Relaxed crystal structures

Eu4P2O (I4/mmm), relaxed in r2SCAN+rVV10:
{"group": "I4/mmm", "cell": {"a": 4.665, "c": 15.45}, "sites": [["Eu", "4c", 0, 0.5, 0], ["Eu", "4e", 0, 0, 0.1751], ["P", "4e", 0, 0, 0.3662], ["O", "2a", 0, 0, 0]]}

Eu2(PO4)Cl (R3m), relaxed in r2SCAN+rVV10:
{"group": "R3m", "cell": {"a": 5.319, "c": 15.283}, "sites": [["Eu", "3a", 0, 0, 0.268], ["Eu", "3a", 0, 0, 0.7644], ["P", "3a", 0, 0, 0.0117], ["O", "3a", 0, 0, 0.1123], ["O", "9b", 0.8439, 0.1561, 0.9757], ["Cl", "3a", 0, 0, 0.4572]]}

Eu2PO3N (P-1), relaxed in r2SCAN+rVV10:
{"group": "P-1", "cell": {"a": 6.364, "b": 6.338, "c": 6.88, "alpha": 112.84, "beta": 114.89, "gamma": 50.89}, "sites": [["Eu", "2i", 0.5367, 0.5137, 0.2458], ["Eu", "2i", 0.8356, 0.841, 0.2371], ["P", "2i", 0.187, 0.1677, 0.2178], ["O", "2i", 0.3278, 0.335, 0.3601], ["O", "2i", 0.0874, 0.1262, 0.3664], ["O", "2i", 0.9097, 0.3823, 0.0732], ["N", "2i", 0.3852, 0.8929, 0.0807]]}

Eu2PO3N (Cmc21), relaxed in r2SCAN+rVV10:
{"group": "Cmc2_1", "cell": {"a": 5.279, "b": 9.811, "c": 7.779}, "sites": [["Eu", "4a", 0, 0.9802, 0.43], ["Eu", "4a", 0, 0.3388, 0.6901], ["P", "4a", 0, 0.3301, 0.2242], ["O", "4a", 0, 0.4115, 0.4015], ["N", "4a", 0, 0.1697, 0.2309], ["O", "8b", 0.2439, 0.3875, 0.1366]]}
